Relaxed crystal structures

Na2ZnGeS4 (Pc), relaxed in r2SCAN+rVV10:
{"group": "Pn", "cell": {"a": 9.463, "b": 6.072, "c": 6.088, "beta": 89.54}, "sites": [["Na", "2a", 0.123, 0.228, 0.5], ["Na", "2a", 0.8762, 0.2699, 0.9917], ["Zn", "2a", 0.8755, 0.6926, 0.5399], ["Ge", "2a", 0.1254, 0.8186, 0.0486], ["S", "2a", 0.0999, 0.7643, 0.4079], ["S", "2a", 0.9156, 0.7253, 0.9175], ["S", "2a", 0.1526, 0.1736, 0.9712], ["S", "2a", 0.8315, 0.3234, 0.4457]]}

Li2ZnGeSe4 (Pc), relaxed in r2SCAN+rVV10:
{"group": "Pn", "cell": {"a": 8.215, "b": 6.847, "c": 6.556, "beta": 90.2}, "sites": [["Li", "2a", 0.123, 0.1554, 0.5], ["Li", "2a", 0.8805, 0.3286, 1.0067], ["Zn", "2a", 0.8719, 0.6799, 0.5077], ["Ge", "2a", 0.125, 0.8235, 0.0068], ["Se", "2a", 0.1231, 0.8105, 0.3673], ["Se", "2a", 0.8859, 0.6753, 0.8816], ["Se", "2a", 0.1294, 0.1492, 0.8884], ["Se", "2a", 0.861, 0.3386, 0.3905]]}

NaLiGeS3 (Cc), relaxed in r2SCAN+rVV10:
{"group": "Cc", "cell": {"a": 6.352, "b": 13.128, "c": 6.08, "beta": 85.9}, "sites": [["Ge", "4a", 0, 0.08, 0], ["Na", "4a", -0.0169, 0.3949, -0.0389], ["Li", "4a", -0.0097, 0.7552, -0.0354], ["S", "4a", 0.3339, 0.0919, 0.0322], ["S", "4a", 0.3855, 0.4292, 0.153], ["S", "4a", 0.3182, 0.7093, 0.1353]]}

NaLiGeS3 (P31), relaxed in r2SCAN+rVV10:
{"group": "P3_1", "cell": {"a": 6.982, "c": 9.551}, "sites": [["Ge", "3a", 0.797, 0.876, 0], ["Na", "3a", 0.1326, 0.5283, 0.0225], ["Li", "3a", 0.4767, 0.2202, 0.0285], ["S", "3a", 0.8453, 0.9582, 0.2373], ["S", "3a", 0.093, 0.6032, 0.2948], ["S", "3a", 0.4333, 0.2126, 0.2783]]}

NaLiGeS3 (P31), relaxed in r2SCAN+rVV10:
{"group": "P3_1", "cell": {"a": 7.032, "c": 9.336}, "sites": [["Ge", "3a", 0.8043, 0.8645, 0.993], ["Li", "3a", 0.1524, 0.5705, 0.028], ["Na", "3a", 0.4792, 0.2264, -0.0271], ["S", "3a", 0.8092, 0.891, 0.2398], ["S", "3a", 0.1482, 0.645, 0.2793], ["S", "3a", 0.3968, 0.2553, 0.2539]]}

NaLiGeS3 (Cc), relaxed in r2SCAN+rVV10:
{"group": "Cc", "cell": {"a": 12.353, "b": 7.172, "c": 6.038, "beta": 89.33}, "sites": [["Ge", "4a", 0, 0.1625, 0.49], ["Na", "4a", 0.1668, 0.3383, 0.9522], ["Li", "4a", 0.8373, 0.3529, 0.0049], ["S", "4a", 0.9791, 0.1346, 0.8671], ["S", "4a", 0.1588, 0.276, 0.4187], ["S", "4a", 0.8632, 0.3298, 0.3936]]}

NaLiGeS3 (Cc), relaxed in r2SCAN+rVV10:
{"group": "Cc", "cell": {"a": 12.869, "b": 7.109, "c": 7.019, "beta": 124.21}, "sites": [["Ge", "4a", 0, 0.0843, 0], ["Na", "4a", 0.3413, 0.0867, 0.9877], ["Li", "4a", 0.6698, 0.0542, -0.0909], ["S", "4a", 0.1206, 0.0683, 0.3988], ["S", "4a", 0.5069, 0.1159, 0.4494], ["S", "4a", 0.8239, 0.0618, 0.3375]]}

NaLiGeS3 (Cm), relaxed in r2SCAN+rVV10:
{"group": "Cm", "cell": {"a": 7.25, "b": 12.523, "c": 6.025, "beta": 91.23}, "sites": [["Ge", "2a", 0.165, 0, 0.506], ["Ge", "2a", 0.8417, 0, 0.9959], ["S", "2a", 0.1356, 0, 0.8843], ["S", "2a", 0.8639, 0, 0.3776], ["S", "4b", 0.3059, 0.1498, 0.4368], ["S", "4b", 0.7071, 0.1455, 0.8974], ["Na", "4b", 0.354, 0.1665, -0.0135], ["Li", "4b", 0.6577, 0.1634, 0.499]]}

NaLiGeS3 (P21), relaxed in r2SCAN+rVV10:
{"group": "P2_1", "cell": {"a": 7.238, "b": 6.039, "c": 7.185, "beta": 121.88}, "sites": [["Ge", "2a", 0.9907, 0.49, 0.156], ["S", "2a", 0.9675, 0.8683, 0.1192], ["S", "2a", 0.2798, 0.4204, 0.4719], ["S", "2a", 0.6817, 0.3836, 0.103], ["Na", "2a", 0.3417, 0.9537, 0.5317], ["Li", "2a", 0.6799, 0.0012, 0.1792]]}

Li2ZnGeSe4 (I-4), relaxed in r2SCAN+rVV10:
{"group": "I-4", "cell": {"a": 5.846, "c": 10.75}, "sites": [["Li", "2a", 0, 0, 0], ["Li", "2c", 0, 0.5, 0.25], ["Zn", "2b", 0, 0, 0.5], ["Ge", "2d", 0, 0.5, 0.75], ["Se", "8g", 0.2313, 0.2609, 0.625]]}
